Relaxed structures from a DFT study of an O vacancy near the interface of amorphous HfO2 on amorphous InGaZnO4

They can include metastable forms and reference structures, such as a clean host or a free molecule. Learned potentials proposed many of the starting structures, and made any amorphous part.

A periodic cell (Ga20Hf40In20O159Zn20), relaxed in HSE06:
259
Lattice="11 0 0 0 11 0 0 0 26.3517" pbc="T T T"
O 5.989 8.497 0.047
In 1.533 9.564 0.145
O 4.279 5.889 0.448
O 5.254 0.146 0.458
O 3.275 8.47 0.605
O 10.247 5.546 0.731
Ga 0.791 4.296 0.77
Zn 5.211 2.082 1.037
In 8.975 2.501 1.077
O 0.11 8.069 1.052
O 7.724 9.877 1.398
Zn 6.971 7.679 1.59
O 7.162 5.539 1.723
In 4.727 9.652 1.778
O 1.784 5.518 1.871
In 9.718 9.646 1.906
O 0.75 10.381 1.93
O 6.859 2.515 2.044
In 1.901 1.136 2.055
Zn 7.254 0.572 2.182
O 0.963 3.021 2.18
O 3.739 2.198 2.3
Ga 8.975 5.657 2.269
In 3.625 6.635 2.338
O 8.774 7.575 2.291
Ga 0.671 6.915 2.4
O 9.191 0.997 2.735
O 5.33 7.874 2.748
O 9.244 3.834 2.755
Zn 2.905 3.817 2.937
Zn 6.26 4.193 2.918
O 3.217 10.524 2.903
O 1.997 7.918 3.108
O 4.527 4.9 3.392
O 5.878 10.925 3.432
O 10.486 6.085 3.572
Ga 1.639 9.684 3.618
Zn 4.247 0.969 3.817
In 0.126 4.027 3.9
O 10.322 9.357 3.944
Zn 8.352 2.506 4.08
O 1.232 0.668 4.165
O 7.719 6.06 4.51
O 2.018 4.188 4.637
In 9.152 7.678 4.56
In 10.216 0.394 4.663
In 5.837 7.259 4.723
O 6.775 3.34 4.928
O 3.727 6.868 4.884
Ga 6.847 10.444 4.907
O 7.316 8.72 4.961
O 10.19 2.722 5.217
O 8.199 0.709 5.315
O 3.729 1.766 5.469
O 2.083 9.458 5.455
In 3.739 4.85 5.561
Ga 7.3 4.862 5.854
Zn 5.426 2.231 6.123
Ga 3.038 8.03 6.103
In 2.036 0.645 6.165
O 5.691 5.677 6.277
O 5.974 0.119 6.383
O 9.944 7.545 6.499
O 10.987 10.767 6.549
O 4.783 8.482 6.72
Zn 0.431 8.815 6.81
Ga 10.634 3.077 6.993
Ga 7.752 0.995 7.161
O 0.097 4.795 7.418
O 8.355 4.895 7.374
O 1.874 7.439 7.377
Ga 4.89 10.14 7.51
O 3.362 4.542 7.597
Ga 9.772 6.109 7.59
O 1.001 1.951 7.653
O 6.49 2.288 7.724
Zn 5.581 6.977 7.744
O 9.211 2.184 7.82
O 3.157 10.714 7.754
Zn 1.788 5.611 8.037
O 8.481 10.609 8.123
In 10.414 0.409 8.498
O 7.234 7.266 8.706
In 7.806 3.498 8.948
O 0.621 9.534 8.87
O 5.761 10.39 9.094
Zn 2.033 2.264 9.213
Ga 4.216 4.532 9.301
O 4.569 6.443 9.306
O 10.29 6.642 9.345
In 7.61 9.174 9.283
Ga 2.401 9.979 9.293
Zn 5.519 1.392 9.466
O 3.945 2.668 9.583
O 3.665 8.886 10.047
O 6.11 4.463 10.108
Ga 10.933 8.294 10.06
O 2.474 5.371 10.168
O 2.177 0.445 10.335
O 7.195 1.964 10.294
O 10.091 0.92 10.482
O 9.072 3.929 10.605
In 6.382 6.577 10.56
Ga 3.216 7.115 10.583
O 9.324 8.988 10.634
Ga 9.685 5.648 10.785
O 1.365 2.734 11.013
O 1.427 7.877 11.076
O 6.548 8.742 11.12
Ga 4.987 9.831 11.077
In 8.266 0.586 11.35
O 5.101 0.658 11.359
Zn 0.655 0.555 11.586
In 3.416 1.806 11.582
O 8.228 6.365 11.637
Zn 6.762 3.29 11.737
Ga 1.765 4.39 11.668
O 0.04 5.167 11.936
O 4.617 6.687 11.95
O 3.537 3.856 12.212
In 9.89 3.158 12.413
In 8.605 8.388 12.533
O 0.353 9.937 12.648
O 4.321 9.375 12.765
O 7.92 2.099 12.927
Ga 4.545 5.145 12.912
Ga 1.081 8.279 12.926
O 8.181 10.465 13.08
O 10.78 1.53 13.272
O 6.239 4.433 13.293
O 2.667 1.009 13.35
O 2.057 6.632 13.402
O 10.431 7.45 13.373
Zn 5.571 8.181 13.47
O 1.222 3.881 13.635
Zn 7.828 5.724 13.676
O 7.274 7.549 13.827
Zn 10.189 10.687 13.931
O 9.434 4.522 14.019
Zn 3.332 10.306 14.039
Hf 0.255 5.692 14.1
Hf 1.427 2.091 14.461
Hf 7.437 0.938 14.636
O 1.96 8.796 14.674
O 4.291 5.406 14.769
O 5.661 2.23 15.182
Hf 3.069 7.066 15.183
O 4.8 8.121 15.345
Hf 5.7 4.181 15.48
O 8.93 10.852 15.47
O 0.614 0.269 15.608
O 7.38 5.191 15.746
O 6.036 10.789 15.663
O 8.436 2.33 15.768
O 1.665 5.675 15.77
O 2.893 2.562 15.879
O 10.225 5.986 15.916
O 0.099 2.761 15.95
O 3.308 10.699 15.969
Hf 9.319 4.199 16.204
Hf 4.509 1.156 16.531
Hf 1.474 9.686 16.543
Hf 9.974 1.143 16.621
O 7.647 7.836 16.642
Hf 5.984 9.019 16.772
O 10.9 8.315 17.009
O 2.534 7.784 17.085
Hf 0.651 6.403 17.39
Hf 1.773 3.283 17.492
O 5.564 4.384 17.513
O 10.925 4.287 17.658
Hf 7.017 6.171 17.661
Hf 9.071 8.778 17.936
O 5.939 1.375 18.048
O 8.44 4.677 17.98
O 5.348 7.367 17.963
O 10.108 10.624 17.951
O 3.507 2.144 18.248
O 7.409 9.927 18.16
O 4.834 9.875 18.338
O 2.166 10.195 18.308
O 9.376 2.054 18.375
O 2.151 5.107 18.434
O 1.049 1.832 18.603
Hf 3.495 8.31 18.908
O 8.161 7.18 18.993
Hf 5.338 3.036 19.17
O 10.684 6.091 19.233
Hf 9.851 3.889 19.377
O 1.537 7.816 19.496
Hf 2.567 0.749 19.606
Hf 6.182 10.895 19.554
Hf 9.796 0.568 19.736
O 9.943 8.84 19.822
O 7.033 3.136 20.114
Hf 1.562 5.856 20.288
O 3.725 6.781 20.252
O 4.741 1.265 20.351
O 0.632 0.119 20.543
O 3.122 9.767 20.532
O 8.04 0.031 20.567
O 0.589 4.067 20.606
Hf 9.348 6.929 20.633
O 4.347 3.917 20.73
O 8.87 4.973 20.752
O 9.816 2.268 20.869
Hf 0.791 9.093 20.956
O 2.368 1.982 21.28
O 5.927 9.721 21.284
O 0.162 7.079 21.641
Hf 0.526 2.412 21.905
Hf 7.573 3.847 21.929
Hf 4.353 5.687 21.881
O 8.039 7.753 21.91
O 6.347 5.462 22.007
O 2.275 5.728 22.159
Hf 4.162 2.33 22.288
Hf 4.104 9.362 22.345
O 10.107 9.559 22.298
Hf 7.867 9.739 22.26
O 2.063 8.666 22.525
O 4.169 0.286 22.814
O 6.149 2.613 22.837
O 4.853 7.477 22.947
O 4.021 4.213 23.292
O 8.455 5.287 23.278
O 0.506 0.891 23.355
O 8.664 2.803 23.424
Hf 7.064 6.799 23.527
Hf 1.353 6.977 23.475
O 0.387 3.431 23.609
O 8.484 10.946 23.794
O 6.992 8.852 23.924
O 3.084 1.991 24.154
Hf 10.36 10.339 24.176
O 6.111 0.416 24.521
Hf 9.687 4.245 24.497
O 10.827 6.033 24.469
O 3.846 9.414 24.515
Hf 7.12 2.165 24.658
O 2.846 6.411 24.685
O 5.679 5.903 24.809
O 0.535 8.548 24.772
Hf 4.142 0.362 24.94
Hf 1.194 1.906 25.049
Hf 3.896 4.486 25.277
O 8.19 6.705 25.37
Hf 4.401 7.572 25.413
O 5.346 3.014 25.651
O 9.227 9.246 25.665
Hf 7.296 10.087 25.666
O 0.168 0.266 25.776
O 8.092 3.733 25.776
Hf 10.019 7.316 25.83
O 2.156 3.713 25.972
O 10.64 3.023 26.1
O 8.003 1.066 26.177
Zn 6.94 5.279 26.197
O 2.543 0.616 26.291

A periodic cell (Ga40Hf80In40O319Zn40, charge +2), relaxed in HSE06:
519
Lattice="11 11 0 -11 11 0 0 0 26.3517" pbc="T T T"
O 7.869 12.069 0.049
O -4.989 8.403 0.091
O 5.997 8.452 0.087
O -3.155 12.043 0.06
In 1.671 20.321 0.212
In 1.669 9.353 0.253
O 4.296 5.775 0.449
O -5.826 11.072 0.439
O 4.292 16.751 0.413
O 5.145 11.121 0.494
Ga 0.863 4.334 0.722
O -7.608 8.304 0.65
O 3.372 8.309 0.705
Ga 0.863 15.33 0.747
O -0.671 16.568 0.78
In -1.465 2.16 0.887
O -0.626 5.618 0.917
In -1.523 13.141 0.918
Zn -5.761 13.016 0.992
Zn 5.212 13.055 1.028
O 0.161 8.001 1.126
O 0.157 18.964 1.094
Zn 6.977 7.524 1.548
O -3.377 9.776 1.517
O 7.639 9.777 1.506
Zn -4.045 7.512 1.589
O -3.815 16.44 1.649
O -3.842 5.427 1.697
In -6.193 9.57 1.805
In 4.824 9.582 1.825
O -10.272 10.303 1.829
In -1.327 9.562 1.883
O 0.723 10.313 1.879
In -9.12 12.042 1.895
In -1.312 20.559 1.864
O 0.75 2.837 1.981
O 1.821 5.369 1.988
In 1.87 12.05 1.978
O 1.809 16.408 1.976
Zn -3.75 11.582 2.095
Zn 7.262 11.598 2.06
O 0.809 13.883 2.052
O -7.354 13.152 2.189
O 3.641 13.154 2.235
Ga -2 16.519 2.192
In 3.613 17.612 2.206
Ga -2.033 5.509 2.257
In 3.596 6.628 2.261
O -2.234 7.452 2.303
O -2.227 18.455 2.311
Ga 0.603 6.762 2.446
O -4.397 13.419 2.38
O 6.608 13.424 2.374
Ga 0.641 17.811 2.463
O -1.774 3.663 2.636
O 9.248 11.867 2.638
O -1.774 14.67 2.629
O -1.766 11.868 2.661
O -5.673 7.759 2.768
O 5.347 7.756 2.763
O -7.808 10.461 2.812
Zn -4.837 15.236 2.805
Zn 2.951 3.776 2.898
O 3.19 10.439 2.852
Zn 2.911 14.778 2.921
Zn 6.168 15.213 2.918
O 1.93 7.816 3.131
O 1.974 18.857 3.106
O -5.163 10.843 3.403
O 5.853 10.848 3.394
O 4.503 4.894 3.452
O 4.474 15.899 3.454
O -0.563 5.926 3.644
Ga -9.38 9.639 3.568
Ga 1.608 9.609 3.583
O -0.548 16.935 3.593
Zn -6.774 11.943 3.71
Zn 4.236 11.927 3.729
In 0.104 3.853 3.786
Zn 8.14 13.456 3.841
In 0.084 14.871 3.817
O -0.727 9.303 3.935
Zn -2.877 13.482 3.857
O -0.705 20.295 3.916
O -9.787 11.6 4.089
O 1.204 11.609 4.121
O -3.349 5.989 4.524
In -1.9 7.603 4.525
O -3.343 16.978 4.542
In -1.9 18.597 4.508
O 1.997 4.017 4.582
In -0.823 11.377 4.612
In 10.186 11.374 4.588
O 1.973 15.042 4.612
In -5.222 7.186 4.732
In 5.797 7.174 4.725
Ga 6.836 10.373 4.844
O 3.68 6.841 4.92
Ga -4.177 10.375 4.856
O 3.671 17.851 4.939
O -3.735 8.643 4.977
O 7.275 8.643 4.976
O 6.766 14.278 5.035
O -4.216 14.245 5.093
O -0.782 2.634 5.184
O -2.834 11.657 5.246
O 8.171 11.666 5.23
O -0.804 13.645 5.206
O -8.944 9.435 5.425
O 2.045 9.424 5.435
O -7.26 12.693 5.409
O 3.737 12.689 5.418
In 3.634 4.842 5.548
In 3.624 15.856 5.55
Ga -3.748 4.819 5.89
Ga -3.753 15.809 5.905
Ga -8.004 8.028 6.128
Ga 2.998 8.015 6.117
In -8.982 11.603 6.085
In 2.013 11.607 6.103
Zn -5.571 13.142 6.094
Zn 5.43 13.154 6.075
O -5.371 5.622 6.297
O -5.025 11.075 6.348
O 5.98 11.074 6.332
O -5.375 16.623 6.302
O -1.091 7.496 6.466
O -0.046 10.737 6.508
O -1.09 18.484 6.451
O -0.047 21.735 6.489
O -6.256 8.467 6.726
O 4.739 8.466 6.722
Zn 0.372 19.784 6.749
Zn 0.382 8.784 6.76
Ga -0.356 3.036 6.933
Ga -0.366 14.038 6.955
Ga -3.259 11.964 7.096
Ga 7.739 11.961 7.084
O 0.073 4.748 7.427
O -2.672 4.886 7.39
O 1.82 7.413 7.372
O 0.059 15.753 7.44
O -2.69 15.888 7.42
O 1.812 18.423 7.376
Ga -6.128 10.131 7.484
Ga 4.871 10.136 7.47
O 1.004 1.905 7.597
O 3.305 4.516 7.573
Ga -1.234 6.076 7.575
O 0.996 12.908 7.618
O 3.291 15.507 7.567
Ga -1.252 17.081 7.582
Zn -5.456 6.962 7.727
Zn 5.538 6.963 7.732
O -7.869 10.698 7.7
O 3.131 10.701 7.709
O -4.526 13.218 7.743
O 6.479 13.232 7.707
O -1.799 2.155 7.755
O -1.806 13.156 7.78
Zn 1.746 5.6 8.08
O -2.547 10.584 8.089
O 8.452 10.591 8.088
Zn 1.738 16.602 8.08
In -0.61 11.37 8.445
In 10.395 11.377 8.427
O -3.817 7.275 8.69
O 7.175 7.286 8.696
O 0.599 9.519 8.842
O 0.584 20.525 8.833
In -3.186 3.442 8.915
In -3.193 14.441 8.949
O 5.736 10.395 9.043
Zn 2.05 2.241 9.146
O -5.255 10.375 9.058
Ga -8.635 9.974 9.246
Zn 2.042 13.239 9.17
Ga 4.204 15.515 9.25
Ga 4.204 4.524 9.275
O 4.528 6.421 9.29
O -0.744 6.648 9.323
In -3.426 9.176 9.272
In 7.546 9.192 9.27
Ga 2.376 9.978 9.259
O 4.517 17.41 9.266
O -0.768 17.658 9.329
Zn -5.467 12.375 9.449
Zn 5.513 12.379 9.449
O -7.049 13.671 9.535
O 3.942 13.67 9.55
O -7.371 8.876 9.983
O 3.633 8.881 10.012
O 6.12 15.46 9.998
O 2.413 5.389 10.121
Ga -0.091 8.3 10.058
O -4.884 15.464 10.052
O 2.394 16.381 10.116
Ga -0.114 19.316 10.056
O 2.173 11.446 10.295
O -8.82 11.451 10.271
O 7.196 12.936 10.28
O -3.807 12.951 10.325
O -0.884 0.912 10.393
O -0.912 11.88 10.411
In -4.657 6.572 10.533
In 6.339 6.588 10.548
Ga 3.157 18.117 10.533
O -1.977 3.948 10.591
Ga 3.169 7.121 10.565
O -1.707 8.995 10.609
O -1.984 14.939 10.63
O -1.732 20.018 10.606
Ga -1.362 5.669 10.774
Ga -1.377 16.668 10.777
O 1.388 2.736 10.943
O 1.365 13.724 10.963
O 1.393 7.88 11.08
O -4.498 8.757 11.093
O 6.479 8.771 11.099
Ga -6.074 9.826 11.054
Ga 4.906 9.836 11.102
O 1.382 18.881 11.054
O -5.933 11.649 11.293
O 5.052 11.658 11.304
In -2.669 11.664 11.404
In 8.352 11.656 11.356
Zn -10.326 11.624 11.538
Zn 0.65 11.615 11.545
In -7.582 12.826 11.542
Ga 1.737 4.388 11.63
O -2.813 6.411 11.609
In 3.396 12.82 11.582
Ga 1.702 15.389 11.633
O -2.822 17.413 11.614
Zn -4.226 14.345 11.733
Zn 6.808 14.345 11.681
O 0.013 5.185 11.9
O -6.439 6.717 11.869
O 4.567 6.704 11.917
O -0.014 16.193 11.915
O 3.542 3.899 12.127
O 3.49 14.89 12.145
In -1.105 3.231 12.447
In -2.409 8.431 12.538
In -1.14 14.244 12.502
In -2.414 19.445 12.544
O 0.367 9.983 12.616
O 0.346 20.967 12.557
O -6.761 9.389 12.731
O 4.209 9.4 12.774
Ga 4.492 5.183 12.929
O -3.055 13.158 12.943
O 7.996 13.178 12.871
Ga 4.479 16.191 12.859
Ga 1.062 19.321 12.929
Ga 1.067 8.336 12.958
O 8.177 10.521 13.033
O -2.814 10.5 13.063
O 6.204 15.517 13.137
O -0.136 1.602 13.207
O -0.201 12.571 13.21
O -0.594 7.487 13.348
O -8.263 12.039 13.329
O -4.801 15.479 13.261
Zn -5.479 8.202 13.399
Zn 5.5 8.201 13.419
O 2.715 12.035 13.386
O 1.999 17.684 13.429
O -0.605 18.492 13.354
O 2.016 6.738 13.48
O 1.262 3.957 13.576
O 1.172 14.924 13.583
Zn -3.22 5.788 13.674
Zn -3.247 16.786 13.683
O -3.767 7.623 13.824
O 7.216 7.613 13.796
Zn 10.364 10.751 13.949
O -1.577 4.603 13.978
Zn -0.717 10.737 13.954
O -1.63 15.614 14.033
Hf 0.24 5.724 14.11
Zn -7.686 10.313 14.092
Hf 0.221 16.728 14.115
Zn 3.292 10.312 14.174
Hf 1.537 2.164 14.444
Hf 1.445 13.13 14.456
Hf 7.553 11.989 14.62
Hf -3.502 11.993 14.695
O 4.251 16.49 14.684
O 1.889 19.851 14.705
O 4.239 5.463 14.765
O 1.86 8.882 14.816
O 5.733 13.289 15.072
O -5.272 13.271 15.213
Hf 2.991 18.106 15.223
Hf 2.977 7.127 15.288
O -6.27 8.159 15.262
O 4.715 8.155 15.282
O 9.097 10.917 15.418
O -1.94 10.956 15.441
Hf 5.695 15.259 15.376
O -10.234 11.355 15.507
Hf -5.36 15.236 15.508
O -3.631 5.206 15.65
O 0.771 11.346 15.6
O -4.852 10.81 15.742
O 6.277 10.868 15.69
O 8.566 13.384 15.71
O -3.711 16.341 15.737
O 1.66 5.631 15.84
O -2.516 13.399 15.78
O 1.632 16.653 15.803
O 0.257 2.83 15.938
O -0.775 6.021 15.897
O -7.997 13.635 15.859
O 2.876 13.62 15.863
O 0.121 13.864 15.915
O -0.797 17.028 15.933
O -7.588 10.697 16.017
O 3.726 10.636 16.088
Hf -1.815 4.314 16.189
Hf -1.76 15.28 16.246
Hf 4.54 12.376 16.506
Hf -0.873 1.227 16.587
Hf -9.616 9.751 16.639
Hf -6.417 12.186 16.569
O 7.453 8.218 16.719
Hf -5.153 8.963 16.699
Hf 5.658 9.232 16.675
Hf -0.898 12.202 16.661
Hf 1.229 9.674 16.753
O -3.483 7.976 16.918
O -0.16 19.333 17.004
O 2.415 18.838 17.103
O 2.413 7.823 17.169
O -0.205 8.215 17.152
O 5.401 15.258 17.317
Hf 0.601 6.366 17.448
Hf 0.613 17.477 17.409
Hf 1.818 3.366 17.458
Hf 1.698 14.345 17.482
O -5.502 15.43 17.502
Hf -4.081 17.394 17.609
O -0.117 4.324 17.66
O -0.563 10.548 17.829
O 10.497 10.64 17.811
O -0.235 15.246 17.768
O -5.913 7.387 17.89
O 5.183 7.376 17.876
Hf -1.952 19.956 17.9
O -2.693 4.636 17.961
O 5.8 12.466 18.038
O -2.71 15.756 17.971
Hf -1.978 8.693 18.146
O -5.029 12.418 18.102
Hf -4.273 6.08 18.169
O -1.627 1.999 18.31
O 2.28 10.223 18.308
O -8.713 10.258 18.313
O -1.754 12.912 18.343
O -7.449 13.214 18.263
O 3.427 13.334 18.287
O -5.94 9.887 18.43
O 1.002 12.799 18.445
O 7.957 10.503 18.514
O 2.046 16.164 18.531
O 1.091 1.937 18.566
O 2.083 5.159 18.564
O 5.092 9.872 18.565
O -3.094 10.296 18.562
O -2.871 18.345 18.928
Hf -7.477 8.462 18.989
Hf 3.529 8.468 19.035
O -2.923 7.17 19.231
Hf -5.607 14.109 19.164
Hf 5.178 14.222 19.165
O -0.383 17.277 19.194
Hf -1.187 3.787 19.317
O -0.456 6.124 19.332
Hf -1.437 14.757 19.385
Hf 9.65 11.434 19.646
Hf -8.441 11.845 19.62
Hf 2.523 11.816 19.634
O -5.199 5.267 19.699
O 1.612 7.789 19.688
Hf -4.733 10.992 19.706
Hf -1.382 11.363 19.666
O 1.666 18.809 19.67
Hf 6.267 11.247 19.753
O -1.047 20.015 19.851
O -1.076 8.978 19.983
O -3.834 14.213 20.064
O 6.801 13.504 20.17
Hf 1.272 16.739 20.341
Hf 1.324 5.802 20.374
O 4.523 12.264 20.362
O -6.186 12.391 20.421
O -2.387 4.751 20.569
O 2.994 9.904 20.596
O -7.966 9.96 20.581
O -10.422 11.211 20.557
O 0.51 11.152 20.583
O 0.351 14.994 20.643
Hf -1.727 18.031 20.602
O 0.434 4.024 20.679
O 4.163 7.471 20.654
O -6.777 7.581 20.65
O -6.56 15.098 20.668
O -2.167 16.068 20.749
O -1.251 2.177 20.771
O -1.296 13.131 20.764
O 4.132 14.827 20.803
Hf -1.8 6.67 20.945
O -3.003 11.177 20.898
O 8.063 11.18 20.894
Hf 0.743 9.121 21.043
Hf 0.826 20.162 20.993
O 2.232 12.984 21.329
O -8.619 13.084 21.285
O -5.05 9.808 21.396
O 5.953 9.903 21.444
Hf 4.585 16.72 21.607
Hf -3.57 3.573 21.748
O 0.083 18.089 21.668
Hf 0.455 2.236 21.827
O 0.088 7.066 21.75
Hf 4.425 5.795 21.869
O -3.124 7.828 21.883
Hf 0.356 13.207 21.874
Hf -3.436 14.897 21.944
O -2.999 18.831 21.924
O -4.614 16.524 22.044
O 2.446 16.935 21.952
O 2.348 5.874 22.08
O -4.561 5.24 22.285
Hf -6.848 9.205 22.255
Hf 4.117 9.3 22.293
Hf -6.809 13.321 22.319
Hf 4.067 13.337 22.319
Hf -3.115 9.776 22.404
Hf 7.885 9.821 22.393
O -0.932 20.636 22.488
O 2.032 8.699 22.596
O -0.982 9.58 22.555
O 2.047 19.694 22.553
O -6.911 11.249 22.8
O -2.112 5.656 22.887
O 4.005 11.24 22.861
O 6.083 13.436 22.885
O -4.798 13.608 22.881
O -5.981 7.384 23.094
O -2.39 2.929 23.248
O 4.065 4.258 23.243
O 4.978 7.487 23.172
O 4.067 15.297 23.212
O -2.217 13.783 23.28
O -2.527 16.303 23.283
O 0.65 0.822 23.408
Hf 1.44 17.979 23.422
O 0.343 3.375 23.49
Hf 1.415 7.014 23.511
O 0.585 11.796 23.464
O 0.451 14.365 23.534
Hf -3.819 6.739 23.575
Hf -3.881 17.823 23.589
O -2.531 11.093 24.027
O 8.497 11.143 23.981
O -3.817 8.781 24.095
O 7.183 8.851 24.078
O -7.769 13.075 24.243
Hf -1.35 4.396 24.331
Hf 10.387 10.449 24.33
O 3.231 13.107 24.303
Hf -0.648 10.411 24.393
Hf -1.242 15.24 24.391
O -7.084 9.286 24.471
O -4.907 11.347 24.539
O -0.104 17.055 24.455
O 0 6.033 24.614
O 3.846 9.318 24.562
O 6.093 11.327 24.59
Hf -3.686 12.987 24.574
Hf 7.249 13.023 24.594
O 2.881 6.383 24.689
O 2.853 17.381 24.677
O 0.577 19.634 24.845
O -5.185 5.838 24.886
O 5.772 5.823 24.851
O 0.56 8.629 24.904
Hf -6.903 11.248 24.859
Hf 4.106 11.267 24.92
Hf 1.191 2.077 24.977
Hf 1.211 13.003 25.037
Hf 4.015 4.37 25.244
Hf 3.967 15.363 25.182
O -2.601 6.364 25.297
Hf -6.497 7.43 25.321
Hf 4.471 7.468 25.385
O -2.744 17.668 25.436
O -2.786 3.61 25.614
O -5.481 14.056 25.724
O 5.522 14.075 25.734
O -2.754 14.569 25.663
Hf -3.776 10.031 25.786
Hf 7.276 10.046 25.781
Hf -0.929 18.292 25.839
O -0.225 0.837 25.858
O -0.273 3.364 25.921
Hf -0.926 7.271 25.905
O -1.758 9.233 25.885
O 9.309 9.32 25.867
O -0.238 11.745 25.927
O 2.255 3.683 26.005
O -0.244 14.244 25.988
O 2.227 14.696 26.004
O -8.645 11.388 26.104
Zn -3.999 15.991 26.134
Zn -4.135 4.883 26.227
O 2.349 11.416 26.154
